Relaxed crystal structures

GeTaWS7 (Pmc21), relaxed in r2SCAN+rVV10:
{"group": "Pmc2_1", "cell": {"a": 3.357, "b": 11.676, "c": 39.788}, "sites": [["Ge", "2a", 0, 0.0251, 0], ["Ge", "2a", 0, 0.4749, 0.5002], ["Ge", "2b", 0.5, 0.2253, 0.5], ["Ge", "2b", 0.5, 0.2747, 0.0001], ["Ta", "2a", 0, 0.1964, 0.1485], ["Ta", "2a", 0, 0.3038, 0.6486], ["Ta", "2b", 0.5, 0.0522, 0.6485], ["Ta", "2b", 0.5, 0.4435, 0.1485], ["W", "2a", 0, 0.1022, 0.8011], ["W", "2a", 0, 0.3977, 0.3011], ["W", "2b", 0.5, 0.0927, 0.3038], ["W", "2b", 0.5, 0.4073, 0.8038], ["S", "2a", 0, 0.0418, 0.3443], ["S", "2a", 0, 0.1229, 0.4129], ["S", "2a", 0, 0.138, 0.6098], ["S", "2a", 0, 0.1382, 0.6871], ["S", "2a", 0, 0.1415, 0.4617], ["S", "2a", 0, 0.1929, 0.0339], ["S", "2a", 0, 0.2021, 0.2711], ["S", "2a", 0, 0.2979, 0.7711], ["S", "2a", 0, 0.3068, 0.534], ["S", "2a", 0, 0.3586, 0.9618], ["S", "2a", 0, 0.362, 0.1095], ["S", "2a", 0, 0.3619, 0.1872], ["S", "2a", 0, 0.3768, 0.9129], ["S", "2a", 0, 0.4581, 0.8443], ["S", "2b", 0.5, 0.0517, 0.7605], ["S", "2b", 0.5, 0.0563, 0.5339], ["S", "2b", 0.5, 0.1113, 0.9595], ["S", "2b", 0.5, 0.1125, 0.1095], ["S", "2b", 0.5, 0.1128, 0.1873], ["S", "2b", 0.5, 0.1349, 0.9106], ["S", "2b", 0.5, 0.2114, 0.8342], ["S", "2b", 0.5, 0.2886, 0.3342], ["S", "2b", 0.5, 0.3656, 0.4107], ["S", "2b", 0.5, 0.3883, 0.6097], ["S", "2b", 0.5, 0.3884, 0.6872], ["S", "2b", 0.5, 0.3889, 0.4596], ["S", "2b", 0.5, 0.4436, 0.034], ["S", "2b", 0.5, 0.4483, 0.2605]]}

GeTaWS7 (P1), relaxed in r2SCAN+rVV10:
{"group": "P1", "cell": {"a": 6.492, "b": 5.672, "c": 12.207, "alpha": 90.38, "beta": 93.59, "gamma": 90.01}, "sites": [["Ta", "1a", 0, 0, 0], ["Ta", "1a", 0.5003, 0, 0.0002], ["W", "1a", 0.2504, 0.5079, -0.0001], ["W", "1a", 0.7503, 0.5073, 0.0001], ["S", "1a", 0.0152, 0.3432, 0.1256], ["S", "1a", 0.515, 0.344, 0.1261], ["S", "1a", 0.2652, 0.8359, 0.1278], ["S", "1a", 0.7654, 0.8354, 0.1279], ["S", "1a", 0.9856, 0.3404, 0.874], ["S", "1a", 0.4857, 0.3397, 0.8743], ["S", "1a", 0.2351, 0.8327, 0.8723], ["S", "1a", 0.7348, 0.8311, 0.8723], ["Ge", "1a", 0.2945, 0.8819, 0.4833], ["Ge", "1a", 0.7945, 0.7676, 0.4836], ["S", "1a", 0.0521, 0.6884, 0.3781], ["S", "1a", 0.5522, 0.9571, 0.378], ["S", "1a", 0.4268, 0.688, 0.6319], ["S", "1a", 0.9276, -0.0336, 0.6316], ["S", "1a", 0.1289, 0.1852, 0.5561], ["S", "1a", 0.6289, 0.4669, 0.557]]}

TaWS4 (Pmma), no spin, relaxed in r2SCAN+rVV10:
{"group": "Pmma", "cell": {"a": 12.307, "b": 3.254, "c": 5.645}, "sites": [["Ta", "2e", 0.25, 0, 0.1723], ["W", "2f", 0.25, 0.5, 0.6645], ["S", "4i", 0.1256, 0, 0.8301], ["S", "4j", 0.1231, 0.5, 0.338]]}

GeTaWS7 (P1), relaxed in r2SCAN+rVV10:
{"group": "P1", "cell": {"a": 6.539, "b": 6.1, "c": 26.302, "alpha": 89.41, "beta": 81.63, "gamma": 58.62}, "sites": [["Ta", "1a", 0.27, 0.75, 0.051], ["Ta", "1a", 0.7266, 0.7413, 0.051], ["Ta", "1a", 0.3503, 0.211, 0.9467], ["Ta", "1a", 0.8074, 0.2001, 0.9467], ["S", "1a", 0.0252, 0.2323, 0.0163], ["S", "1a", 0.5207, 0.2345, 0.0219], ["S", "1a", 0.0522, 0.7187, 0.9814], ["S", "1a", 0.5564, 0.7165, 0.9759], ["S", "1a", 0.3535, 0.9665, 0.1178], ["S", "1a", 0.8587, 0.9627, 0.1088], ["S", "1a", 0.54, 0.5759, 0.1177], ["S", "1a", 0.0488, 0.5727, 0.1086], ["S", "1a", 0.7224, -0.0172, 0.8804], ["S", "1a", 0.219, -0.0129, 0.8892], ["S", "1a", 0.5408, 0.3728, 0.8796], ["S", "1a", 1.0289, 0.3773, 0.8888], ["W", "1a", 0.2249, 1.0085, 0.3003], ["W", "1a", 0.7242, 1.0087, 0.3007], ["W", "1a", 0.2241, 0.509, 0.3008], ["W", "1a", 0.724, 0.5089, 0.3006], ["S", "1a", 0.1009, 0.3249, 0.24], ["S", "1a", 0.601, 0.3237, 0.2402], ["S", "1a", 0.1008, 0.824, 0.2399], ["S", "1a", 0.6021, 0.8241, 0.2398], ["S", "1a", 0.0073, 0.3698, 0.361], ["S", "1a", 0.5077, 0.3711, 0.3613], ["S", "1a", 0.0077, 0.8724, 0.3611], ["S", "1a", 0.5069, 0.8712, 0.3614], ["Ge", "1a", 0.9253, 0.9081, 0.5354], ["Ge", "1a", 0.9214, 0.4101, 0.5358], ["S", "1a", 0.1993, 0.0058, 0.5509], ["S", "1a", 0.6532, 0.3092, 0.5174], ["S", "1a", 0.8114, 0.7202, 0.5981], ["S", "1a", 0.0337, 0.5991, 0.4739], ["Ge", "1a", 0.312, 0.8369, 0.7179], ["Ge", "1a", 0.3081, 0.3391, 0.7183], ["S", "1a", 0.5808, 0.9377, 0.7361], ["S", "1a", 1.0331, 0.2419, 0.7034], ["S", "1a", 0.1981, 0.6488, 0.7798], ["S", "1a", 0.4212, 0.5275, 0.6556]]}

TaWS5 (Pc), no spin, relaxed in r2SCAN+rVV10:
{"group": "Pc", "cell": {"a": 6.209, "b": 15.585, "c": 6.212, "beta": 116.29}, "sites": [["Ta", "2a", 0, 0.0861, 0], ["Ta", "2a", 0.4565, 0.0861, 0.4468], ["W", "2a", 0.1454, 0.4998, 0.3078], ["W", "2a", 0.6454, 0.4998, 0.3075], ["S", "2a", 0.1338, 0.1971, 0.3215], ["S", "2a", 0.2283, 0.0387, 0.7234], ["S", "2a", 0.3229, 0.1969, 0.125], ["S", "2a", 0.4764, 0.3998, 0.976], ["S", "2a", 0.4767, 0.3994, 0.4771], ["S", "2a", 0.6316, 0.182, 0.819], ["S", "2a", 0.7283, 0.0293, 0.2234], ["S", "2a", 0.8252, 0.1817, 0.6275], ["S", "2a", 0.9759, 0.3995, 0.9763], ["S", "2a", 0.9764, 0.3997, 0.4772]]}

GeTa4W4S16 (C2/m), no spin, relaxed in r2SCAN+rVV10:
{"group": "C2/m", "cell": {"a": 11.299, "b": 6.515, "c": 12.815, "beta": 90.13}, "sites": [["Ge", "2a", 0, 0, 0], ["Ta", "4i", 0.0002, 0, 0.2658], ["Ta", "4i", 0.498, 0, 0.2642], ["W", "8j", 0.2497, 0.2535, 0.7367], ["S", "4i", 0.1691, 0, 0.6172], ["S", "4i", 0.1701, 0, 0.8566], ["S", "4i", 0.3309, 0, 0.1414], ["S", "4i", 0.3309, 0, 0.3841], ["S", "8j", 0.0852, 0.2519, 0.142], ["S", "8j", 0.0858, 0.2506, 0.3845]]}

GeTaWS7 (P1), relaxed in r2SCAN+rVV10:
{"group": "P1", "cell": {"a": 6.479, "b": 5.692, "c": 46.33, "alpha": 88.73, "beta": 87.96, "gamma": 90.09}, "sites": [["Ge", "1a", 0.568, 0.143, 0.0194], ["Ge", "1a", 0.4273, 0.6357, 0.0621], ["Ge", "1a", 0.9184, 0.6335, 0.1021], ["Ge", "1a", 0.0781, 0.1337, 0.1438], ["Ge", "1a", 0.0776, 0.1498, 0.9817], ["Ge", "1a", 0.9587, 0.6578, 0.9391], ["Ge", "1a", 0.4702, 0.6702, 0.899], ["Ge", "1a", 0.6517, 0.1853, 0.8573], ["S", "1a", 0.8954, 0.2731, 0.0204], ["S", "1a", 0.547, 0.7544, 0.0188], ["S", "1a", 0.435, 0.2469, 0.062], ["S", "1a", 0.0997, 0.7669, 0.0633], ["S", "1a", 0.5921, 0.7688, 0.0998], ["S", "1a", 0.8911, 0.2462, 0.1065], ["S", "1a", 0.0307, 0.7435, 0.1443], ["S", "1a", 1.0109, 0.2119, 0.1907], ["S", "1a", 0.415, 0.2173, 0.1369], ["S", "1a", 0.4792, 0.4642, 0.1666], ["S", "1a", 0.5171, 0.285, 0.2053], ["S", "1a", 0.7366, 1.0349, 0.1977], ["S", "1a", 0.4055, 0.2802, 0.9808], ["S", "1a", 0.0563, 0.761, 0.9824], ["S", "1a", 0.9665, 0.269, 0.9391], ["S", "1a", 0.6318, 0.7896, 0.9378], ["S", "1a", 0.1427, 0.8044, 0.9013], ["S", "1a", 0.4457, 0.2845, 0.8946], ["S", "1a", 0.6036, 0.7956, 0.8568], ["S", "1a", 0.6089, 0.281, 0.8105], ["S", "1a", 0.9854, 0.2658, 0.8642], ["S", "1a", 1.064, 0.5252, 0.8346], ["S", "1a", 1.1231, 0.3625, 0.7958], ["S", "1a", 0.3374, 1.1084, 0.8034], ["Ta", "1a", 0.4991, 0.6709, 0.3009], ["Ta", "1a", 0.9986, 0.6722, 0.3009], ["W", "1a", 0.2483, 1.1799, 0.301], ["W", "1a", 0.7488, 1.1794, 0.301], ["S", "1a", 0.5061, 1.0189, 0.2682], ["S", "1a", 1.0074, 1.0194, 0.2678], ["S", "1a", 0.257, 0.5115, 0.2672], ["S", "1a", 0.7577, 0.5115, 0.2672], ["S", "1a", 0.4902, 1.0072, 0.334], ["S", "1a", 0.99, 1.0072, 0.334], ["S", "1a", 0.24, 0.4996, 0.3346], ["S", "1a", 0.7402, 0.499, 0.3346], ["Ta", "1a", 0.4648, 0.9923, 0.4339], ["Ta", "1a", 0.9648, 0.9923, 0.4339], ["W", "1a", 0.2149, 0.4848, 0.4339], ["W", "1a", 0.7149, 0.4848, 0.4339], ["S", "1a", 0.4734, 0.6569, 0.4009], ["S", "1a", 0.9734, 0.6568, 0.4009], ["S", "1a", 0.2235, 1.1651, 0.4002], ["S", "1a", 0.7235, 1.1651, 0.4002], ["S", "1a", 0.4566, 0.6449, 0.4669], ["S", "1a", 0.9566, 0.6449, 0.4669], ["S", "1a", 0.2063, 1.1529, 0.4676], ["S", "1a", 0.7063, 1.1529, 0.4676], ["Ta", "1a", 0.431, 0.6235, 0.5667], ["Ta", "1a", 0.931, 0.6235, 0.5667], ["W", "1a", 0.1809, 1.1309, 0.5667], ["W", "1a", 0.6809, 1.1309, 0.5667], ["S", "1a", 0.4392, 0.9708, 0.5337], ["S", "1a", 0.9392, 0.9708, 0.5337], ["S", "1a", 0.1895, 0.4628, 0.533], ["S", "1a", 0.6895, 0.4628, 0.533], ["S", "1a", 0.4224, 0.9589, 0.5998], ["S", "1a", 0.9224, 0.9589, 0.5998], ["S", "1a", 0.1723, 0.4506, 0.6004], ["S", "1a", 0.6723, 0.4506, 0.6004], ["Ta", "1a", 0.3975, 0.9437, 0.6996], ["Ta", "1a", 0.8966, 0.9436, 0.6996], ["W", "1a", 0.1473, 0.4363, 0.6997], ["W", "1a", 0.6471, 0.4362, 0.6997], ["S", "1a", 0.4056, 0.6082, 0.6667], ["S", "1a", 0.9059, 0.608, 0.6667], ["S", "1a", 0.1558, 1.1166, 0.666], ["S", "1a", 0.6557, 1.1168, 0.6659], ["S", "1a", 0.3896, 0.5965, 0.7328], ["S", "1a", 0.8885, 0.5964, 0.7328], ["S", "1a", 0.1384, 1.1032, 0.7331], ["S", "1a", 0.6386, 1.1044, 0.7334]]}

GeTaWS7 (Pm), relaxed in r2SCAN+rVV10:
{"group": "Pm", "cell": {"a": 11.212, "b": 3.338, "c": 44.374, "beta": 91.89}, "sites": [["Ta", "1a", 0.092, 0, 0.0346], ["Ta", "1b", 0.9486, 0.5, 0.9554], ["Ta", "1b", 0.3556, 0.5, 0.984], ["Ta", "1a", 0.6846, 0, 0.0057], ["S", "1b", 0.1292, 0.5, 0.9927], ["S", "1a", 0.9112, 0, -0.0029], ["S", "1b", 0.1773, 0.5, 0.0691], ["S", "1a", 0.8614, 0, 0.9213], ["S", "1b", 0.9574, 0.5, 0.0588], ["S", "1a", 0.0841, 0, 0.9311], ["S", "1a", 0.3174, 0, 0.0247], ["S", "1b", 0.7224, 0.5, 0.9648], ["S", "1a", 0.2772, 0, 0.9452], ["S", "1b", 0.7638, 0.5, 0.044], ["S", "1a", 0.5024, 0, 0.9667], ["S", "1b", 0.5377, 0.5, 0.0231], ["Ta", "1a", 0.6548, 0, 0.2121], ["Ta", "1b", 0.5114, 0.5, 0.1324], ["Ta", "1b", 0.9184, 0.5, 0.1611], ["Ta", "1a", 0.2481, 0, 0.1826], ["S", "1b", 0.6918, 0.5, 0.1701], ["S", "1a", 0.4744, 0, 0.1743], ["S", "1b", 0.7429, 0.5, 0.2462], ["S", "1a", 0.4263, 0, 0.0978], ["S", "1b", 0.5179, 0.5, 0.2362], ["S", "1a", 0.6455, 0, 0.1081], ["S", "1a", 0.8806, 0, 0.2019], ["S", "1b", 0.2863, 0.5, 0.142], ["S", "1a", 0.839, 0, 0.1229], ["S", "1b", 0.3258, 0.5, 0.2215], ["S", "1a", 0.0654, 0, 0.1435], ["S", "1b", 0.1014, 0.5, 0.1997], ["Ge", "1b", 0.1269, 0.5, 0.299], ["Ge", "1b", 0.3697, 0.5, 0.3521], ["Ge", "1b", 0.6382, 0.5, 0.3931], ["Ge", "1b", 0.8671, 0.5, 0.34], ["S", "1b", 0.3248, 0.5, 0.3032], ["S", "1b", 0.5641, 0.5, 0.3465], ["S", "1b", 0.8347, 0.5, 0.3892], ["S", "1b", 0.063, 0.5, 0.3458], ["S", "1a", 0.065, 0, 0.2699], ["S", "1a", 0.3015, 0, 0.3791], ["S", "1a", 0.581, 0, 0.422], ["S", "1a", 0.7915, 0, 0.3131], ["Ge", "1b", 0.1468, 0.5, 0.4622], ["Ge", "1b", 0.3889, 0.5, 0.5157], ["Ge", "1b", 0.6607, 0.5, 0.5556], ["Ge", "1b", 0.8899, 0.5, 0.5034], ["S", "1b", 0.3442, 0.5, 0.4666], ["S", "1b", 0.5831, 0.5, 0.5092], ["S", "1b", 0.8572, 0.5, 0.5523], ["S", "1b", 0.0854, 0.5, 0.5089], ["S", "1a", 0.082, 0, 0.4334], ["S", "1a", 0.3219, 0, 0.543], ["S", "1a", 0.6061, 0, 0.5847], ["S", "1a", 0.8138, 0, 0.4766], ["W", "1a", 0.1701, 0, 0.6837], ["W", "1a", 0.6704, 0, 0.6841], ["W", "1b", 0.42, 0.5, 0.684], ["W", "1b", 0.9202, 0.5, 0.6838], ["S", "1b", 0.083, 0.5, 0.6492], ["S", "1b", 0.5833, 0.5, 0.65], ["S", "1a", 0.3336, 0, 0.6494], ["S", "1a", 0.8327, 0, 0.6494], ["S", "1b", 0.0922, 0.5, 0.718], ["S", "1b", 0.592, 0.5, 0.7185], ["S", "1a", 0.3415, 0, 0.7183], ["S", "1a", 0.8428, 0, 0.7183], ["W", "1b", 0.1033, 0.5, 0.8227], ["W", "1b", 0.6029, 0.5, 0.8225], ["W", "1a", 0.3534, 0, 0.8227], ["W", "1a", 0.8531, 0, 0.8225], ["S", "1a", 0.1815, 0, 0.7883], ["S", "1a", 0.6811, 0, 0.7881], ["S", "1b", 0.4309, 0.5, 0.7883], ["S", "1b", 0.9315, 0.5, 0.7882], ["S", "1a", 0.1906, 0, 0.857], ["S", "1a", 0.6897, 0, 0.8568], ["S", "1b", 0.4405, 0.5, 0.8572], ["S", "1b", 0.94, 0.5, 0.8569]]}

GeTaWS7 (Pm), relaxed in r2SCAN+rVV10:
{"group": "Pm", "cell": {"a": 11.18, "b": 3.285, "c": 23.115, "beta": 91.6}, "sites": [["Ta", "1a", 0.174, 0, 0.9932], ["Ta", "1b", 0.8748, 0.5, 0.058], ["S", "1b", 0.0124, 0.5, 0.9676], ["S", "1a", 1.0373, 0, 0.0825], ["S", "1b", 0.239, 0.5, 0.9165], ["S", "1a", 0.82, 0, 0.1363], ["S", "1b", 0.2469, 0.5, 0.0656], ["S", "1a", 0.7978, 0, 0.9872], ["S", "1a", 0.4032, 0, 0.0133], ["S", "1b", 0.6439, 0.5, 1.0468], ["Ge", "1a", 0.6154, 0, 0.1233], ["Ge", "1b", 0.4415, 0.5, 0.939], ["S", "1b", 0.5348, 0.5, 0.176], ["S", "1a", 0.5308, 0, 0.89], ["Ta", "1b", 0.7269, 0.5, 0.3531], ["Ta", "1a", 0.4277, 0, 0.4179], ["S", "1a", 0.5644, 0, 0.3286], ["S", "1b", 0.3628, 0.5, 0.4946], ["S", "1a", 0.7818, 0, 0.2749], ["S", "1a", 0.1984, 0, 0.398], ["S", "1b", 0.5894, 0.5, 0.4435], ["S", "1b", 0.3546, 0.5, 0.3455], ["S", "1a", 0.804, 0, 0.4239], ["S", "1b", -0.0422, 0.5, 0.3644], ["Ge", "1b", 1.1604, 0.5, 0.4723], ["Ge", "1a", 0.9864, 0, 0.2878], ["S", "1a", 1.071, 0, 0.5213], ["S", "1b", 1.067, 0.5, 0.2351], ["W", "1a", -0.0347, 0, 0.7065], ["W", "1a", 0.4655, 0, 0.7031], ["W", "1b", 0.2154, 0.5, 0.7051], ["W", "1b", 0.7157, 0.5, 0.7042], ["S", "1b", 1.043, 0.5, 0.6406], ["S", "1b", 0.5455, 0.5, 0.6366], ["S", "1a", 0.2931, 0, 0.638], ["S", "1a", 0.7965, 0, 0.6384], ["S", "1b", 1.0533, 0.5, 0.7729], ["S", "1b", 0.5514, 0.5, 0.769], ["S", "1a", 0.3039, 0, 0.7709], ["S", "1a", 0.8002, 0, 0.7716]]}

GeTaWS7 (P2/m), relaxed in r2SCAN+rVV10:
{"group": "P2/m", "cell": {"a": 11.198, "b": 3.337, "c": 44.28, "beta": 91.68}, "sites": [["W", "2n", 0.3407, 0.5, 0.0696], ["W", "2n", 0.8402, 0.5, 0.0694], ["W", "2m", 0.5907, 0, 0.0696], ["W", "2m", 0.0904, 0, 0.0694], ["S", "2m", 0.4192, 0, 0.0352], ["S", "2m", 0.9188, 0, 0.035], ["S", "2n", 0.6687, 0.5, 0.0351], ["S", "2n", 0.1693, 0.5, 0.035], ["S", "2m", 0.4274, 0, 0.104], ["S", "2m", 0.9265, 0, 0.1038], ["S", "2n", 0.6772, 0.5, 0.1042], ["S", "2n", 0.1768, 0.5, 0.1039], ["Ta", "2m", 0.3262, 0, 0.2823], ["Ta", "2n", 0.1841, 0.5, 0.2026], ["Ta", "2n", 0.5905, 0.5, 0.2311], ["Ta", "2m", 0.9197, 0, 0.2527], ["S", "2n", 0.364, 0.5, 0.2402], ["S", "2m", 0.1461, 0, 0.2445], ["S", "2n", 0.4143, 0.5, 0.3163], ["S", "2m", 0.0973, 0, 0.1684], ["S", "2n", 0.1888, 0.5, 0.3065], ["S", "2m", 0.3196, 0, 0.1782], ["S", "2m", 0.5522, 0, 0.2719], ["S", "2n", 0.958, 0.5, 0.2119], ["S", "2m", 0.5125, 0, 0.1924], ["S", "2n", 0.9968, 0.5, 0.2917], ["S", "2m", 0.7378, 0, 0.2136], ["S", "2n", 0.7726, 0.5, 0.2699], ["Ge", "2n", 0.7956, 0.5, 0.3696], ["Ge", "2n", 1.0352, 0.5, 0.424], ["Ge", "2n", 0.3063, 0.5, 0.4648], ["Ge", "2n", 0.533, 0.5, 0.4102], ["S", "2n", 0.9934, 0.5, 0.3748], ["S", "2n", 0.2299, 0.5, 0.4183], ["S", "2n", 0.5022, 0.5, 0.4595], ["S", "2n", 0.7291, 0.5, 0.4162], ["S", "2m", 0.7355, 0, 0.3403], ["S", "2m", 0.9673, 0, 0.4512], ["S", "2m", 0.2535, 0, 0.4942], ["S", "2m", 0.4575, 0, 0.3833]]}

TaWS5 (P21/m), no spin, relaxed in r2SCAN+rVV10:
{"group": "P2_1/m", "cell": {"a": 11.18, "b": 3.288, "c": 29.546, "beta": 95.52}, "sites": [["W", "2e", 0.7347, 0.25, 0.105], ["W", "2e", 0.2343, 0.25, 0.1048], ["W", "2e", 0.9848, 0.75, 0.1051], ["W", "2e", 0.4844, 0.75, 0.1048], ["S", "2e", 0.8044, 0.75, 0.0529], ["S", "2e", 0.304, 0.75, 0.0526], ["S", "2e", 0.0538, 0.25, 0.0528], ["S", "2e", 0.5544, 0.25, 0.0527], ["S", "2e", 0.8311, 0.75, 0.1571], ["S", "2e", 0.3301, 0.75, 0.1568], ["S", "2e", 0.081, 0.25, 0.1573], ["S", "2e", 0.5804, 0.25, 0.1569], ["Ta", "2e", 0.7772, 0.75, 0.4259], ["Ta", "2e", 0.6141, 0.25, 0.3058], ["Ta", "2e", 0.0281, 0.25, 0.3493], ["Ta", "2e", 0.3627, 0.75, 0.3818], ["S", "2e", 0.8042, 0.25, 0.3624], ["S", "2e", 0.5869, 0.75, 0.3691], ["S", "2e", 0.8721, 0.25, 0.4783], ["S", "2e", 0.5173, 0.75, 0.254], ["S", "2e", 0.6477, 0.25, 0.4626], ["S", "2e", 0.7444, 0.75, 0.2688], ["S", "2e", 0.0005, 0.75, 0.4111], ["S", "2e", 0.3899, 0.25, 0.3199], ["S", "2e", 0.9403, 0.75, 0.2903], ["S", "2e", 0.4512, 0.25, 0.4403], ["S", "2e", 0.171, 0.75, 0.3228], ["S", "2e", 0.2197, 0.25, 0.4086]]}

GeTaWS7 (P-1), relaxed in r2SCAN+rVV10:
{"group": "P-1", "cell": {"a": 5.67, "b": 6.497, "c": 23.502, "alpha": 92.5, "beta": 94.55, "gamma": 90}, "sites": [["Ge", "2i", 0.1597, 0.0379, 0.3986], ["Ge", "2i", 0.274, 0.5379, 0.3987], ["Ta", "2i", 0.2019, 0.6106, 0.8694], ["Ta", "2i", 0.2979, 0.6519, 0.1303], ["W", "2i", 0.2104, 0.098, 0.8697], ["W", "2i", 0.2903, 0.139, 0.1302], ["S", "2i", 0.0536, 0.6413, 0.3213], ["S", "2i", 0.0994, 0.3168, 0.4533], ["S", "2i", 0.0971, 0.8879, 0.0642], ["S", "2i", 0.1109, 0.3818, 0.0646], ["S", "2i", 0.14, 0.909, 0.1962], ["S", "2i", 0.1559, 0.4018, 0.1961], ["S", "2i", 0.1546, 0.1422, 0.6398], ["S", "2i", 0.3312, 0.1418, 0.3216], ["S", "2i", 0.3456, 0.3399, 0.8033], ["S", "2i", 0.3591, 0.8471, 0.8032], ["S", "2i", 0.3697, 0.817, 0.4533], ["S", "2i", 0.3885, 0.3616, 0.9353], ["S", "2i", 0.4022, 0.8673, 0.9357], ["S", "2i", 0.4356, 0.6422, 0.6391]]}
